Relaxed surfaces of N3Sc4Br (P63/mmc)

Miller indices refer to the conventional cell with roughly a = 3.2 Å, c = 23.4 Å. A slab's termination, or an adsorbate's site, needn't be the most stable one. Unless it was free, the lattice is the bulk crystal's, which may come from another functional.

A (0001) slab (4 Br, 12 N and 16 Sc atoms), relaxed in r2SCAN+rVV10 with the first 22 atoms held:
32
Lattice="3.2742 0 0 0 5.6711 0 0 0 38.1155" pbc="T T F"
Sc 1.637 0.945 12.03
Sc 0 3.781 12.03
N 0 0 13.254
N 1.637 2.836 13.254
Sc 0 1.89 14.478
Sc 1.637 4.726 14.478
N 1.637 0.945 15.884
N 0 3.781 15.884
Sc 0 0 16.901
Sc 1.637 2.836 16.901
Br 0 1.89 19.058
Br 1.637 4.726 19.058
Sc 0 0 21.214
Sc 1.637 2.836 21.214
N 1.637 0.945 22.231
N 0 3.781 22.231
Sc 0 1.89 23.638
Sc 1.637 4.726 23.638
N 0 0 24.862
N 1.637 2.836 24.862
Sc 1.637 0.945 26.086
Sc 0 3.781 26.086
Br 1.637 0.99 7.595
Sc 1.637 2.856 9.561
Sc 0 5.657 9.553
N 0 1.874 10.606
N 1.637 4.735 10.628
N 0 1.899 27.488
N 1.637 4.71 27.509
Sc 0 0.02 28.555
Sc 1.637 2.821 28.562
Br 0 3.826 30.52

A (0001) slab (2 Br, 6 N and 8 Sc atoms), relaxed in r2SCAN+rVV10 with the first 9 atoms held:
16
Lattice="3.2742 0 0 -1.6371 2.8355 0 0 0 35.959" pbc="T T F"
Sc 1.637 0.945 12.321
N 0 1.89 13.728
Sc 0 0 14.745
Br 1.637 0.945 16.901
Sc 0 0 19.058
N 0 1.89 20.075
Sc 1.637 0.945 21.481
N 0 0 22.705
Sc 0 1.89 23.929
Sc 0 0 7.382
N 1.637 0.945 8.448
Sc 0 1.89 9.868
N 0 0 11.08
N 1.637 0.945 25.338
Sc 0 0 26.413
Br 0 1.89 28.314
